Relaxed structures: I4/mmm TiAl3(001) on I-42d AgInTe2(110)

8 cells of TiAl3(001) on 2 of AgInTe2(110), with [010] along [1-11]; the film is strained by +4.2% and −4.0% in the plane and +0.2% along its normal. The learned potential PET-MAD placed the film on the substrate, for up to three pairs of terminations. DFT then relaxed up to 6 Å on each side of the interface, with the rest of the substrate held and the rest of the film rigid, and the same atoms of each slab alone.

The interface (20 Ag, 72 Al, 20 In, 40 Te and 24 Ti atoms), relaxed in r2SCAN+rVV10:
176
Lattice="7.8335 0 0 2.9415 14.8837 0 0 0 48" pbc="T T F"
Te 6.586 6.55 6.939
Te 4.14 13.991 6.939
Te 3.864 2.847 7.44
Te 9.252 10.289 7.44
In 6.213 4.16 8.137
In 3.767 11.602 8.137
Ag 3.363 0.159 8.19
Ag 8.751 7.601 8.19
Ag 5.668 7.149 9.46
Ag 3.222 14.591 9.46
Te 7.849 2.611 9.768
In 2.587 3.719 9.761
Te 2.865 6.512 9.771
Te 5.403 10.053 9.768
In 7.974 11.161 9.761
Te 8.252 13.954 9.771
In 3.917 0 12.013
Te 3.99 2.807 12.033
Ag 6.611 3.721 12.013
Te 6.661 6.496 11.994
In 1.471 7.442 12.013
Te 9.378 10.248 12.033
Ag 4.165 11.163 12.013
Te 4.215 13.938 11.994
In 0 0 14.31
Te 7.907 2.807 14.291
Ag 2.694 3.721 14.31
Te 2.744 6.496 14.33
In 5.388 7.442 14.31
Te 5.461 10.248 14.291
Ag 8.081 11.163 14.31
Te 8.132 13.938 14.33
Ag 3.917 0 16.607
Te 3.967 2.775 16.587
In 6.611 3.721 16.607
Te 6.684 6.527 16.627
Ag 1.471 7.442 16.607
Te 9.355 10.217 16.587
In 4.165 11.163 16.607
Te 4.238 13.969 16.627
Ag 0 0 18.904
Te 7.884 2.775 18.923
In 2.694 3.721 18.904
Te 2.767 6.527 18.884
Ag 5.388 7.442 18.904
Te 5.438 10.217 18.923
In 8.081 11.163 18.904
Te 8.155 13.969 18.884
In 3.917 0 21.201
Te 3.99 2.807 21.22
Ag 6.611 3.721 21.201
Te 6.661 6.496 21.181
In 1.471 7.442 21.201
Te 9.378 10.248 21.22
Ag 4.165 11.163 21.201
Te 4.215 13.938 21.181
In 0 0 23.497
Te 7.907 2.807 23.478
Ag 2.694 3.721 23.497
Te 2.744 6.496 23.517
In 5.388 7.442 23.497
Te 5.461 10.248 23.478
Ag 8.081 11.163 23.497
Te 8.132 13.938 23.517
Ag 6.54 14.815 25.558
Te 3.82 2.704 25.729
In 6.447 3.638 25.714
Te 6.742 6.445 25.735
Te 9.508 10.173 25.698
Ag 1.521 7.418 25.871
Te 3.956 13.876 25.9
In 4.414 10.967 26.021
In 9.587 11.347 28.231
In 3.138 3.474 28.316
Te 6.411 10.51 28.255
Te 7.398 3.145 28.367
Te 2.833 6.952 28.377
Ag 6.703 6.968 28.437
Ag 10.402 14.183 28.385
Te 6.611 14.542 28.462
Al 8.717 6.961 30.445
Ti 6.527 12.456 30.408
Ti 3.304 1.315 30.527
Ti 7.26 1.339 30.477
Ti 6.988 5.012 30.462
Ti 3.044 5.076 30.513
Al 4.937 6.893 30.499
Ti 2.807 8.765 30.462
Ti 6.683 8.82 30.487
Al 4.589 10.682 30.528
Al 4.386 14.313 30.459
Al 8.41 14.322 30.53
Al 5.118 3.208 30.633
Ti 2.543 12.462 30.574
Al 1.264 3.178 30.706
Al 8.565 10.589 30.743
Al 5.275 1.286 32.641
Al 7.091 3.19 32.633
Al 1.073 5.091 32.639
Al 2.923 6.915 32.613
Al 6.825 6.917 32.623
Al 4.758 8.764 32.635
Al 6.566 10.644 32.628
Al 6.365 14.324 32.609
Al 1.36 1.284 32.662
Al 3.188 3.18 32.662
Al 5 5.07 32.661
Al 8.675 8.736 32.67
Al 2.69 10.614 32.672
Al 4.512 12.496 32.652
Al 8.435 12.508 32.673
Al 10.294 14.344 32.652
Al 3.301 1.311 34.776
Al 7.217 1.326 34.775
Ti 1.225 3.186 34.764
Ti 5.126 3.18 34.766
Al 6.964 5.041 34.776
Al 3.048 5.058 34.777
Ti 4.891 6.906 34.766
Ti 8.787 6.908 34.761
Al 2.807 8.755 34.776
Al 6.714 8.773 34.772
Ti 4.638 10.623 34.771
Ti 8.559 10.626 34.777
Al 2.562 12.487 34.79
Al 6.475 12.489 34.772
Ti 4.397 14.347 34.772
Ti 8.322 14.348 34.771
Al 1.333 1.326 36.894
Al 5.25 1.326 36.894
Al 3.169 3.184 36.91
Al 7.086 3.184 36.91
Al 1.089 5.047 36.894
Al 5.006 5.047 36.894
Al 2.925 6.905 36.91
Al 6.842 6.905 36.91
Al 4.762 8.768 36.894
Al 8.679 8.768 36.894
Al 2.682 10.626 36.91
Al 6.598 10.626 36.91
Al 4.518 12.489 36.894
Al 8.435 12.489 36.894
Al 6.354 14.347 36.91
Al 10.271 14.347 36.91
Al 1.212 3.185 38.994
Al 5.129 3.185 38.994
Al 4.885 6.905 38.994
Al 8.802 6.905 38.994
Al 4.641 10.626 38.994
Al 8.558 10.626 38.994
Al 4.397 14.347 38.994
Al 8.314 14.347 38.994
Ti 3.294 1.323 39.051
Ti 7.211 1.323 39.051
Ti 3.05 5.044 39.051
Ti 6.967 5.044 39.051
Ti 2.807 8.765 39.051
Ti 6.723 8.765 39.051
Ti 2.563 12.486 39.051
Ti 6.48 12.486 39.051
Al 1.331 1.328 41.099
Al 5.248 1.328 41.099
Al 3.171 3.185 41.099
Al 7.088 3.185 41.099
Al 1.088 5.049 41.099
Al 5.004 5.049 41.099
Al 2.927 6.906 41.099
Al 6.844 6.906 41.099
Al 4.761 8.77 41.099
Al 8.677 8.77 41.099
Al 2.683 10.627 41.099
Al 6.6 10.627 41.099
Al 4.517 12.49 41.099
Al 8.434 12.49 41.099
Al 6.356 14.348 41.099
Al 10.273 14.348 41.099

The strained slab of I4/mmm TiAl3(001) alone (72 Al and 24 Ti atoms), relaxed in r2SCAN+rVV10:
96
Lattice="7.8335 0 0 2.9415 14.8837 0 0 0 24" pbc="T T F"
Ti 3.274 1.332 6.748
Ti 7.199 1.323 6.748
Al 1.196 3.183 6.685
Al 5.118 3.178 6.689
Ti 3.042 5.031 6.749
Al 4.871 6.901 6.695
Al 8.787 6.903 6.694
Al 4.628 10.632 6.695
Al 8.545 10.633 6.696
Ti 2.54 12.505 6.748
Al 4.386 14.353 6.685
Al 8.297 14.359 6.689
Ti 6.955 5.036 6.751
Ti 2.792 8.767 6.753
Ti 6.708 8.767 6.753
Ti 6.461 12.499 6.751
Al 3.158 3.185 8.85
Al 1.078 5.042 8.85
Al 2.912 6.907 8.843
Al 6.832 6.905 8.841
Al 4.751 8.766 8.844
Al 8.665 8.769 8.844
Al 2.67 10.629 8.842
Al 6.583 10.631 8.841
Al 4.504 12.495 8.849
Al 8.421 12.492 8.85
Al 6.341 14.351 8.85
Al 10.257 14.352 8.849
Al 1.32 1.327 8.855
Al 5.237 1.327 8.858
Al 7.074 3.186 8.851
Al 4.994 5.044 8.851
Al 3.278 1.327 10.981
Al 7.195 1.325 10.982
Ti 1.197 3.188 11.014
Ti 5.115 3.188 11.014
Al 3.034 5.048 10.978
Al 6.951 5.049 10.979
Ti 4.871 6.909 11.013
Ti 8.788 6.909 11.012
Al 2.791 8.768 10.977
Al 6.708 8.768 10.975
Ti 4.627 10.628 11.012
Ti 8.544 10.628 11.013
Al 2.547 12.488 10.978
Al 6.464 12.487 10.979
Ti 4.384 14.349 11.014
Ti 8.3 14.349 11.014
Al 1.319 1.328 13.123
Al 5.236 1.328 13.123
Al 3.156 3.186 13.14
Al 7.072 3.186 13.14
Al 1.075 5.049 13.123
Al 4.992 5.049 13.123
Al 2.912 6.907 13.14
Al 6.829 6.907 13.14
Al 4.748 8.77 13.123
Al 8.665 8.77 13.123
Al 2.668 10.628 13.14
Al 6.585 10.628 13.14
Al 4.505 12.491 13.123
Al 8.421 12.491 13.123
Al 6.341 14.349 13.14
Al 10.258 14.349 13.14
Al 1.198 3.186 15.224
Al 5.115 3.186 15.224
Al 4.871 6.907 15.224
Al 8.788 6.907 15.224
Al 4.628 10.628 15.224
Al 8.544 10.628 15.224
Al 4.384 14.349 15.224
Al 8.3 14.349 15.224
Ti 3.281 1.325 15.28
Ti 7.198 1.325 15.28
Ti 3.037 5.046 15.28
Ti 6.954 5.046 15.28
Ti 2.793 8.767 15.28
Ti 6.71 8.767 15.28
Ti 2.549 12.488 15.28
Ti 6.466 12.488 15.28
Al 1.318 1.33 17.329
Al 5.235 1.33 17.329
Al 3.158 3.187 17.329
Al 7.074 3.187 17.329
Al 1.074 5.051 17.329
Al 4.991 5.051 17.329
Al 2.914 6.908 17.329
Al 6.831 6.908 17.329
Al 4.747 8.771 17.329
Al 8.664 8.771 17.329
Al 2.67 10.629 17.329
Al 6.587 10.629 17.329
Al 4.503 12.492 17.329
Al 8.42 12.492 17.329
Al 6.343 14.35 17.329
Al 10.26 14.35 17.329

The interface (20 Ag, 72 Al, 20 In, 40 Te and 24 Ti atoms), relaxed in r2SCAN+rVV10:
176
Lattice="7.8335 0 0 2.9415 14.8837 0 0 0 48" pbc="T T F"
Te 6.586 6.55 6.945
Te 4.14 13.991 6.945
Te 3.864 2.847 7.446
Te 9.252 10.289 7.446
In 6.213 4.16 8.144
In 3.767 11.602 8.144
Ag 3.363 0.159 8.197
Ag 8.751 7.601 8.197
Ag 5.668 7.149 9.467
Ag 3.222 14.591 9.467
Te 7.849 2.611 9.775
In 2.587 3.719 9.768
Te 2.865 6.512 9.778
Te 5.403 10.053 9.775
In 7.974 11.161 9.768
Te 8.252 13.954 9.778
In 3.917 0 12.02
Te 3.99 2.807 12.04
Ag 6.611 3.721 12.02
Te 6.661 6.496 12.001
In 1.471 7.442 12.02
Te 9.378 10.248 12.04
Ag 4.165 11.163 12.02
Te 4.215 13.938 12.001
In 0 0 14.317
Te 7.907 2.807 14.297
Ag 2.694 3.721 14.317
Te 2.744 6.496 14.336
In 5.388 7.442 14.317
Te 5.461 10.248 14.297
Ag 8.081 11.163 14.317
Te 8.132 13.938 14.336
Ag 3.917 0 16.614
Te 3.967 2.775 16.594
In 6.611 3.721 16.614
Te 6.684 6.527 16.633
Ag 1.471 7.442 16.614
Te 9.355 10.217 16.594
In 4.165 11.163 16.614
Te 4.238 13.969 16.633
Ag 0 0 18.91
Te 7.884 2.775 18.93
In 2.694 3.721 18.91
Te 2.767 6.527 18.891
Ag 5.388 7.442 18.91
Te 5.438 10.217 18.93
In 8.081 11.163 18.91
Te 8.155 13.969 18.891
In 3.917 0 21.207
Te 3.99 2.807 21.227
Ag 6.611 3.721 21.207
Te 6.661 6.496 21.188
In 1.471 7.442 21.207
Te 9.378 10.248 21.227
Ag 4.165 11.163 21.207
Te 4.215 13.938 21.188
In 0 0 23.504
Te 7.907 2.807 23.485
Ag 2.694 3.721 23.504
Te 2.744 6.496 23.524
In 5.388 7.442 23.504
Te 5.461 10.248 23.485
Ag 8.081 11.163 23.504
Te 8.132 13.938 23.524
Te 9.456 9.966 25.547
In 6.454 3.584 25.746
Ag 6.673 14.839 25.682
Te 3.796 2.714 25.805
In 4.12 11.179 25.778
Te 6.639 6.4 25.861
Ag 1.465 7.201 26.008
Te 4.037 14.001 25.958
Te 5.659 9.975 27.765
In 8.42 10.851 27.96
Te 7.785 13.672 28.042
Te 7.563 3.064 28.411
Te 3.224 6.983 28.42
In 3.467 2.936 28.505
Ag 7.271 7.035 28.526
Ag 2.877 14.193 28.533
Al 5.557 3.092 30.414
Al 3.476 5.011 30.425
Al 5.115 10.588 30.366
Al 4.811 14.318 30.42
Al 3.77 1.155 30.46
Al 1.683 3.156 30.545
Al 7.405 5.045 30.462
Al 1.379 6.904 30.486
Al 5.366 6.909 30.462
Al 3.236 8.818 30.519
Al 7.22 8.757 30.524
Al 9.065 10.589 30.518
Al 3.062 12.386 30.497
Al 6.986 12.467 30.503
Al 8.866 14.268 30.516
Al 7.701 1.245 30.553
Ti 5.726 1.273 32.438
Ti 1.534 5.024 32.44
Ti 5.46 5.015 32.374
Ti 5.225 8.74 32.413
Ti 5.019 12.441 32.402
Ti 1.781 1.305 32.468
Al 3.387 6.877 32.541
Ti 9.159 8.724 32.464
Ti 8.907 12.454 32.467
Al 3.632 3.133 32.569
Al 7.53 3.161 32.556
Al 7.291 6.885 32.626
Al 3.157 10.61 32.626
Al 7.08 10.586 32.566
Al 2.94 14.277 32.606
Al 6.823 14.311 32.565
Al 3.756 1.302 34.634
Al 7.674 1.29 34.629
Al 1.673 3.158 34.616
Al 5.593 3.158 34.608
Al 3.513 5.014 34.62
Al 7.432 5.01 34.635
Al 1.436 6.869 34.615
Al 5.346 6.87 34.605
Al 3.279 8.719 34.636
Al 7.189 8.732 34.643
Al 5.115 10.595 34.608
Al 9.026 10.591 34.62
Al 6.945 12.458 34.635
Al 4.87 14.314 34.617
Al 8.777 14.32 34.617
Al 3.023 12.466 34.652
Ti 3.638 3.154 36.73
Ti 7.554 3.154 36.73
Ti 3.394 6.875 36.73
Ti 7.31 6.875 36.73
Ti 3.15 10.595 36.73
Ti 7.067 10.595 36.73
Ti 2.906 14.316 36.73
Ti 6.823 14.316 36.73
Al 1.799 1.293 36.796
Al 5.716 1.293 36.796
Al 1.556 5.014 36.796
Al 5.472 5.014 36.796
Al 5.229 8.735 36.796
Al 9.145 8.735 36.796
Al 4.985 12.456 36.796
Al 8.901 12.456 36.796
Al 3.759 1.294 38.929
Al 7.676 1.294 38.929
Al 1.679 3.155 38.945
Al 5.596 3.155 38.945
Al 3.515 5.015 38.929
Al 7.432 5.015 38.929
Al 1.435 6.876 38.945
Al 5.352 6.876 38.945
Al 3.271 8.736 38.929
Al 7.188 8.736 38.929
Al 5.108 10.597 38.945
Al 9.025 10.597 38.945
Al 3.027 12.457 38.929
Al 6.944 12.457 38.929
Al 4.864 14.318 38.945
Al 8.781 14.318 38.945
Ti 1.802 1.292 40.992
Ti 5.719 1.292 40.992
Ti 1.558 5.013 40.992
Ti 5.475 5.013 40.992
Ti 5.231 8.734 40.992
Ti 9.148 8.734 40.992
Ti 4.987 12.455 40.992
Ti 8.904 12.455 40.992
Al 3.638 3.153 41.085
Al 7.555 3.153 41.085
Al 3.394 6.874 41.085
Al 7.311 6.874 41.085
Al 3.15 10.595 41.085
Al 7.067 10.595 41.085
Al 2.906 14.316 41.085
Al 6.823 14.316 41.085

The strained slab of I4/mmm TiAl3(001) alone (72 Al and 24 Ti atoms), relaxed in r2SCAN+rVV10:
96
Lattice="7.8335 0 0 2.9415 14.8837 0 0 0 24" pbc="T T F"
Al 3.758 1.294 6.686
Al 7.676 1.29 6.686
Al 1.678 3.152 6.686
Al 5.597 3.151 6.686
Al 3.516 5.012 6.686
Al 7.431 5.014 6.685
Al 1.436 6.873 6.686
Al 5.351 6.872 6.686
Al 3.271 8.733 6.685
Al 7.188 8.734 6.685
Al 5.107 10.594 6.686
Al 9.026 10.593 6.686
Al 3.026 12.456 6.686
Al 6.944 12.453 6.685
Al 4.866 14.314 6.686
Al 8.779 14.315 6.686
Ti 1.8 1.291 8.708
Ti 5.717 1.292 8.708
Ti 1.556 5.013 8.708
Ti 5.473 5.012 8.708
Ti 5.229 8.733 8.707
Ti 9.146 8.733 8.708
Ti 4.985 12.454 8.708
Ti 8.902 12.454 8.708
Al 3.637 3.152 8.786
Al 7.553 3.152 8.785
Al 3.393 6.873 8.786
Al 7.309 6.873 8.785
Al 3.149 10.594 8.785
Al 7.066 10.594 8.785
Al 2.905 14.315 8.786
Al 6.822 14.315 8.785
Al 3.758 1.292 10.867
Al 7.675 1.293 10.867
Al 1.678 3.152 10.857
Al 5.594 3.152 10.857
Al 3.514 5.014 10.868
Al 7.431 5.014 10.867
Al 1.434 6.873 10.857
Al 5.351 6.873 10.857
Al 3.271 8.735 10.867
Al 7.187 8.734 10.867
Al 5.107 10.594 10.857
Al 9.024 10.594 10.857
Al 3.027 12.455 10.867
Al 6.943 12.456 10.867
Al 4.863 14.315 10.857
Al 8.78 14.315 10.857
Al 1.798 1.293 13.036
Al 5.715 1.293 13.036
Ti 3.636 3.153 12.97
Ti 7.553 3.153 12.97
Al 1.554 5.014 13.036
Al 5.471 5.014 13.036
Ti 3.392 6.874 12.97
Ti 7.309 6.874 12.97
Al 5.227 8.735 13.036
Al 9.144 8.735 13.036
Ti 3.149 10.595 12.97
Ti 7.065 10.595 12.97
Al 4.983 12.456 13.036
Al 8.9 12.456 13.036
Ti 2.905 14.316 12.97
Ti 6.822 14.316 12.97
Al 3.757 1.293 15.169
Al 7.674 1.293 15.169
Al 1.678 3.155 15.185
Al 5.595 3.155 15.185
Al 3.514 5.014 15.169
Al 7.43 5.014 15.169
Al 1.434 6.876 15.185
Al 5.351 6.876 15.185
Al 3.27 8.735 15.169
Al 7.186 8.735 15.169
Al 5.107 10.597 15.185
Al 9.024 10.597 15.185
Al 3.026 12.456 15.169
Al 6.943 12.456 15.169
Al 4.863 14.318 15.185
Al 8.78 14.318 15.185
Ti 1.801 1.292 17.231
Ti 5.717 1.292 17.231
Ti 1.557 5.013 17.231
Ti 5.473 5.013 17.231
Ti 5.23 8.734 17.231
Ti 9.147 8.734 17.231
Ti 4.986 12.455 17.231
Ti 8.903 12.455 17.231
Al 3.637 3.153 17.325
Al 7.553 3.153 17.325
Al 3.393 6.874 17.325
Al 7.31 6.874 17.325
Al 3.149 10.595 17.325
Al 7.066 10.595 17.325
Al 2.905 14.316 17.325
Al 6.822 14.316 17.325
